Relaxed structures from a DFT study of a free-standing (101) film of 5 cation layers cut from tetragonal (P42/nmc) HfO2; indexed on a 3.6 × 3.6 × 5.2 Å cell, with 6 H2O taken up on each face per 45 Å² cell

They can include metastable forms, forms that only their symmetry keeps from distorting, and reference structures, such as a clean host or a free molecule. Many lattices were held, and may come from another functional. Learned potentials proposed many of the starting structures, and made any amorphous part.

A film (24 H, 20 Hf and 52 O atoms), relaxed in r2SCAN+rVV10:
96
Lattice="7.1306 0 0 3.5653 6.2695 0 0 0 34.8" pbc="T T F"
H 3.689 6.029 7.022
H 6.511 6.039 7.382
O 4.358 5.829 7.683
O 7.401 5.916 7.742
H 4.077 4.969 8.091
H 7.372 4.998 8.103
H 1.577 1.07 8.723
H 5.019 1.088 8.684
H 2.817 3.147 9.051
H 6.38 3.09 9.082
O 3.616 3.721 9.143
H 4.332 3.008 9.161
H 7.905 2.977 9.181
O 7.171 3.673 9.188
O 5.302 1.758 9.322
O 1.774 1.777 9.352
H 7.124 0.009 9.519
H 7.103 6.263 9.528
O 7.102 6.26 10.503
O 10.665 6.267 10.485
O 5.362 3.568 11.15
O 8.94 3.57 11.164
Hf 1.806 1.386 11.424
Hf 5.362 1.38 11.397
Hf 3.591 4.421 11.568
Hf 7.153 4.405 11.556
O 3.587 2.089 12.098
O 7.139 2.092 12.08
O 5.314 5.813 12.362
O 8.907 5.821 12.361
O 3.56 4.319 13.576
O 7.125 4.321 13.565
O 1.791 1.63 13.889
O 5.361 1.624 13.911
Hf 5.353 5.635 14.423
Hf 8.92 5.641 14.422
Hf 3.577 2.448 14.481
Hf 7.142 2.455 14.483
O 3.568 0.188 15.03
O 7.14 0.187 15.039
O 5.35 3.778 15.338
O 8.906 3.777 15.336
O 3.567 2.32 16.519
O 7.135 2.32 16.521
O 5.354 5.895 16.821
O 8.916 5.897 16.814
Hf 3.57 0.46 17.425
Hf 7.134 0.457 17.42
Hf 5.35 3.625 17.382
Hf 8.915 3.623 17.378
O 3.566 4.458 17.981
O 7.134 4.455 17.989
O 1.789 1.763 18.285
O 5.351 1.763 18.283
O 3.579 0.306 19.467
O 7.136 0.306 19.464
O 5.344 3.896 19.764
O 8.918 3.896 19.771
Hf 1.778 1.634 20.323
Hf 5.343 1.628 20.321
Hf 3.567 4.719 20.378
Hf 7.13 4.71 20.38
O 3.564 2.452 20.918
O 7.124 2.461 20.888
O 5.36 6.033 21.227
O 8.925 6.031 21.238
O 3.605 4.54 22.44
O 7.143 4.53 22.441
O 1.766 1.993 22.704
O 5.348 1.991 22.721
Hf 5.329 5.931 23.235
Hf 8.898 5.946 23.247
Hf 3.549 2.696 23.372
Hf 7.124 2.703 23.407
O 3.546 0.513 23.634
O 7.123 0.515 23.654
O 5.386 4.084 24.318
O 8.946 4.091 24.299
H 5.358 4.072 25.283
H 8.947 4.088 25.274
O 3.58 2.303 25.445
O 7.182 2.324 25.482
O 5.312 0.408 25.613
H 1.023 1.073 25.637
H 4.579 1.105 25.619
O 1.74 0.361 25.652
H 2.539 0.936 25.745
H 6.103 0.99 25.721
H 3.774 3.01 26.075
H 7.466 2.992 26.12
H 4.841 5.384 26.707
H 8.676 5.352 26.701
O 8.65 4.434 27.063
O 4.557 4.524 27.115
H 9.541 4.314 27.42
H 5.225 4.324 27.778

A film (24 H, 20 Hf and 52 O atoms), relaxed in r2SCAN+rVV10:
96
Lattice="7.1306 0 0 3.5653 6.2695 0 0 0 34.7" pbc="T T F"
H 3.432 6.027 6.993
H 7.752 6.035 7.362
O 9.895 5.826 7.656
O 6.862 5.917 7.721
H 3.05 4.968 8.066
H 6.887 4.999 8.082
H 2.112 1.09 8.658
H 5.551 1.073 8.701
H 4.315 3.147 9.03
H 2.8 3.01 9.138
H 7.88 3.093 9.058
O 3.517 3.722 9.122
H 6.355 2.976 9.16
O 7.089 3.674 9.166
O 1.828 1.759 9.296
O 5.357 1.78 9.331
H 7.135 0.011 9.494
H 7.159 6.265 9.504
O 3.597 6.268 10.46
O 7.16 6.263 10.48
O 5.322 3.57 11.144
O 8.899 3.568 11.124
Hf 1.77 1.38 11.37
Hf 5.325 1.387 11.405
Hf 3.54 4.421 11.542
Hf 7.109 4.407 11.531
O 3.542 2.091 12.074
O 7.125 2.092 12.057
O 5.356 5.823 12.336
O 8.947 5.811 12.337
O 7.136 4.321 13.54
O 3.573 4.319 13.55
O 1.771 1.62 13.89
O 5.339 1.63 13.856
Hf 5.341 5.64 14.398
Hf 8.909 5.631 14.398
Hf 3.554 2.448 14.454
Hf 7.12 2.452 14.455
O 3.566 0.185 15.008
O 7.119 0.187 15.01
O 5.356 3.773 15.309
O 8.915 3.775 15.31
O 3.568 2.317 16.491
O 7.131 2.317 16.493
O 5.343 5.893 16.782
O 8.91 5.887 16.794
Hf 3.56 0.454 17.391
Hf 7.126 0.454 17.393
Hf 5.345 3.616 17.351
Hf 8.909 3.62 17.355
O 3.565 4.449 17.96
O 7.123 4.453 17.955
O 1.784 1.754 18.25
O 5.348 1.755 18.255
O 3.562 0.298 19.435
O 7.138 0.299 19.436
O 5.349 3.884 19.744
O 8.904 3.888 19.727
Hf 1.778 1.615 20.287
Hf 5.341 1.626 20.296
Hf 3.559 4.702 20.345
Hf 7.13 4.71 20.346
O 7.131 2.443 20.887
O 3.553 2.451 20.857
O 5.349 6.016 21.204
O 8.916 6.025 21.195
O 3.546 4.521 22.404
O 7.173 4.527 22.411
O 1.778 1.97 22.692
O 5.336 2 22.656
Hf 5.328 5.949 23.213
Hf 8.9 5.892 23.206
Hf 7.115 2.683 23.328
Hf 3.566 2.688 23.374
O 3.567 0.508 23.591
O 7.096 0.506 23.607
O 8.952 4.036 24.288
O 5.335 4.092 24.252
H 5.357 4.093 25.226
H 8.926 4.048 25.253
O 3.659 2.283 25.447
O 7.131 2.404 25.444
O 1.76 0.416 25.553
H 1.02 1.083 25.562
O 5.27 0.229 25.656
H 2.545 1.01 25.665
H 4.592 0.968 25.655
H 6.441 1.784 25.73
H 3.905 2.97 26.083
H 8.489 5.801 26.246
H 7.578 3.427 26.47
H 5.006 5.334 26.677
O 7.907 4.212 27.043
O 4.98 4.416 27.022
H 5.879 4.285 27.362
H 8.496 3.843 27.707

A film (24 H, 20 Hf and 52 O atoms), relaxed in r2SCAN+rVV10:
96
Lattice="7.1306 0 0 3.5653 6.2695 0 0 0 34.7" pbc="T T F"
H 3.146 0.229 7.006
H 4.093 6.055 7.352
O 10.325 5.923 7.691
O 6.124 6.128 7.67
H 3.223 5.005 8.037
H 2.229 0.642 8.244
H 6.705 4.541 8.473
H 5.687 1.101 8.636
H 8.221 2.284 8.987
H 4.326 3.057 9.049
H 6.373 3.105 9.064
O 7.05 3.845 9.064
H 2.801 2.986 9.151
O 3.541 3.653 9.159
O 1.78 1.664 9.274
O 5.442 1.788 9.273
H 3.576 0.023 9.464
H 3.572 6.244 9.492
O 3.602 0.036 10.429
O 10.68 6.245 10.467
O 5.349 3.563 11.128
O 8.877 3.565 11.11
Hf 5.347 1.383 11.345
Hf 1.766 1.387 11.388
Hf 3.544 4.389 11.505
Hf 7.116 4.449 11.512
O 3.559 2.101 12.026
O 7.118 2.069 12.062
O 5.39 5.814 12.308
O 8.888 5.819 12.316
O 3.565 4.325 13.513
O 7.13 4.314 13.523
O 1.782 1.628 13.835
O 5.334 1.621 13.862
Hf 7.122 2.444 14.425
Hf 3.559 2.457 14.435
Hf 5.346 5.631 14.373
Hf 8.905 5.638 14.374
O 3.556 0.183 14.992
O 7.13 0.186 14.976
O 5.34 3.774 15.286
O 8.919 3.773 15.286
O 3.564 2.316 16.472
O 7.127 2.317 16.466
O 5.34 5.89 16.766
O 8.911 5.892 16.765
Hf 5.343 3.617 17.331
Hf 8.909 3.62 17.329
Hf 3.56 0.451 17.368
Hf 7.126 0.457 17.373
O 3.561 4.449 17.94
O 7.125 4.453 17.93
O 1.778 1.756 18.229
O 5.348 1.755 18.234
O 3.558 0.298 19.414
O 7.136 0.3 19.416
O 5.349 3.887 19.721
O 8.903 3.888 19.711
Hf 1.777 1.617 20.266
Hf 5.341 1.627 20.276
Hf 3.557 4.702 20.326
Hf 7.129 4.712 20.329
O 3.553 2.452 20.836
O 7.13 2.444 20.868
O 5.349 6.017 21.187
O 8.913 6.028 21.178
O 3.541 4.522 22.384
O 7.172 4.529 22.393
O 5.336 2.002 22.639
O 1.778 1.972 22.673
Hf 8.9 5.894 23.189
Hf 5.328 5.952 23.196
Hf 7.115 2.685 23.312
Hf 3.565 2.691 23.357
O 3.567 0.51 23.575
O 7.097 0.508 23.59
O 5.332 4.096 24.234
O 8.952 4.038 24.272
H 8.925 4.049 25.237
H 5.356 4.097 25.209
O 3.66 2.285 25.429
O 7.13 2.409 25.426
O 1.76 0.419 25.542
H 1.02 1.086 25.55
O 5.271 0.23 25.636
H 4.593 0.968 25.636
H 2.545 1.014 25.652
H 6.441 1.789 25.713
H 3.906 2.972 26.066
H 8.492 5.803 26.228
H 7.58 3.431 26.456
H 5.008 5.336 26.664
O 7.91 4.214 27.029
O 4.982 4.418 27.009
H 5.881 4.286 27.348
H 8.497 3.844 27.694

A film (24 H, 20 Hf and 52 O atoms), relaxed in r2SCAN+rVV10:
96
Lattice="7.1306 0 0 3.5653 6.2695 0 0 0 34.7" pbc="T T F"
H 6.713 0.229 7.024
H 7.667 6.054 7.374
O 6.768 5.924 7.713
O 9.694 6.129 7.692
H 6.794 5.006 8.059
H 5.799 0.646 8.264
H 3.149 4.545 8.489
H 2.129 1.104 8.648
H 4.665 2.289 9.002
H 2.818 3.107 9.077
H 7.901 3.062 9.068
O 3.496 3.847 9.078
H 6.375 2.989 9.172
O 7.115 3.656 9.182
O 5.355 1.67 9.288
O 1.885 1.792 9.285
H 0.019 0.029 9.478
H 7.146 6.25 9.505
O 0.047 0.04 10.443
O 7.126 6.251 10.48
O 5.322 3.567 11.125
O 8.924 3.565 11.141
Hf 1.792 1.386 11.358
Hf 5.341 1.39 11.405
Hf 7.119 4.394 11.517
Hf 3.561 4.453 11.523
O 7.135 2.104 12.041
O 3.562 2.073 12.076
O 5.334 5.821 12.325
O 8.963 5.814 12.319
O 3.576 4.318 13.534
O 7.139 4.328 13.525
O 5.356 1.629 13.839
O 1.78 1.619 13.872
Hf 3.567 2.447 14.43
Hf 7.134 2.457 14.44
Hf 5.35 5.639 14.384
Hf 8.922 5.63 14.383
O 3.576 0.187 14.989
O 7.129 0.186 14.998
O 5.362 3.769 15.291
O 8.916 3.772 15.291
O 3.573 2.317 16.472
O 7.139 2.316 16.477
O 5.354 5.889 16.763
O 8.918 5.884 16.772
Hf 5.354 3.612 17.333
Hf 8.918 3.616 17.337
Hf 3.57 0.453 17.369
Hf 7.136 0.451 17.371
O 3.573 4.448 17.939
O 7.133 4.45 17.937
O 1.793 1.749 18.23
O 5.355 1.749 18.233
O 3.572 0.295 19.414
O 7.146 0.296 19.414
O 5.357 3.878 19.719
O 8.914 3.882 19.705
Hf 1.786 1.609 20.267
Hf 5.348 1.619 20.274
Hf 3.567 4.698 20.321
Hf 7.138 4.705 20.32
O 3.562 2.446 20.837
O 7.138 2.438 20.863
O 5.358 6.007 21.179
O 8.926 6.017 21.172
O 3.556 4.516 22.38
O 7.182 4.52 22.386
O 5.345 1.991 22.63
O 1.786 1.962 22.663
Hf 5.335 5.939 23.188
Hf 8.908 5.884 23.182
Hf 3.574 2.68 23.343
Hf 7.123 2.676 23.302
O 3.575 0.501 23.562
O 7.105 0.499 23.581
O 5.346 4.083 24.226
O 8.962 4.026 24.261
H 8.936 4.036 25.227
H 5.366 4.084 25.2
O 3.668 2.273 25.417
O 7.141 2.396 25.418
O 1.769 0.408 25.525
H 1.029 1.075 25.534
O 5.278 0.22 25.625
H 2.555 1.002 25.636
H 4.6 0.96 25.625
H 6.45 1.776 25.703
H 3.912 2.96 26.054
H 8.495 5.791 26.213
H 7.583 3.421 26.44
H 5.011 5.326 26.649
O 7.913 4.208 27.011
O 4.984 4.409 26.996
H 5.884 4.278 27.334
H 8.502 3.84 27.676

A film (24 H, 20 Hf and 52 O atoms), relaxed in r2SCAN+rVV10:
96
Lattice="7.1306 0 0 3.5653 6.2695 0 0 0 36" pbc="T T F"
H 6.73 0.086 7.004
H 7.725 5.699 7.22
H 6.786 4.502 7.464
O 6.819 5.496 7.494
O 6.853 2.825 7.56
O 9.753 5.866 7.633
H 7.654 2.413 7.957
H 5.742 0.309 8.202
H 6.17 2.489 8.165
H 2.019 0.731 8.277
H 3.111 4.17 8.285
O 1.645 1.421 8.845
H 2.603 2.737 8.77
O 3.322 3.433 8.891
H 4.521 1.946 8.957
H 6.769 5.68 9.164
O 5.189 1.307 9.257
H 3.468 5.896 9.337
O 6.561 5.765 10.126
O 3.518 5.9 10.31
O 8.459 3.289 10.685
Hf 1.563 1.039 10.907
O 5.165 3.379 11.094
Hf 3.159 3.978 11.231
Hf 5.223 1.238 11.318
O 3.286 1.86 11.472
Hf 6.882 4.284 11.518
O 7.061 1.71 12.048
O 8.652 5.566 12.024
O 5.489 5.795 12.373
O 3.134 3.944 13.219
O 7.147 4.062 13.548
O 5.011 1.514 13.568
Hf 8.794 5.376 14.112
O 1.709 1.562 14.194
Hf 6.867 2.127 14.276
Hf 5.347 5.688 14.382
O 6.953 0.001 14.54
Hf 3.447 2.443 14.605
O 3.633 0.008 15.117
O 5.111 3.752 15.131
O 9.158 3.902 15.503
O 6.752 2.079 16.282
O 3.676 2.235 16.661
O 5.145 5.976 16.659
Hf 5.345 3.539 17.193
O 8.959 5.984 17.248
Hf 3.427 0.295 17.364
Hf 9.051 3.85 17.512
O 7.077 4.427 17.61
Hf 7.122 0.605 17.69
O 1.625 1.929 18.241
O 3.765 4.469 18.214
O 5.693 2.055 18.589
O 3.292 0.235 19.37
O 7.321 0.407 19.766
O 8.844 4.178 19.752
Hf 1.889 1.698 20.28
O 5.518 4.141 20.311
Hf 3.569 4.727 20.489
Hf 5.606 2.015 20.598
O 3.627 2.585 20.665
Hf 7.239 5.033 20.769
O 7.459 2.658 21.288
O 5.277 0.109 21.366
O 2.18 0.181 21.648
O 3.383 4.614 22.5
O 5.407 2.51 22.813
O 7.363 4.844 22.868
O 2.077 2.299 23.361
Hf 9.15 6.083 23.373
Hf 2.184 0.19 23.636
Hf 7.266 2.899 23.561
O 7.29 0.77 23.728
Hf 3.804 3.112 23.956
O 4.025 0.854 24.197
O 5.3 4.615 24.582
O 9.418 4.578 24.783
O 7.092 2.688 25.58
H 5.382 4.605 25.554
H 9.218 4.805 25.724
O 1.881 0.925 25.902
H 1.061 1.506 25.926
O 3.88 2.718 26.049
H 2.629 1.569 26.05
H 4.598 2.081 26.18
H 6.951 3.412 26.202
H 5.77 5.865 26.986
O 8.797 5.489 27.239
O 6.051 4.978 27.305
H 3.738 3.434 27.425
H 7.887 5.24 27.479
H 9.397 5.007 27.836
H 5.313 4.648 27.86
O 3.723 3.952 28.3
H 3.655 3.293 28.996
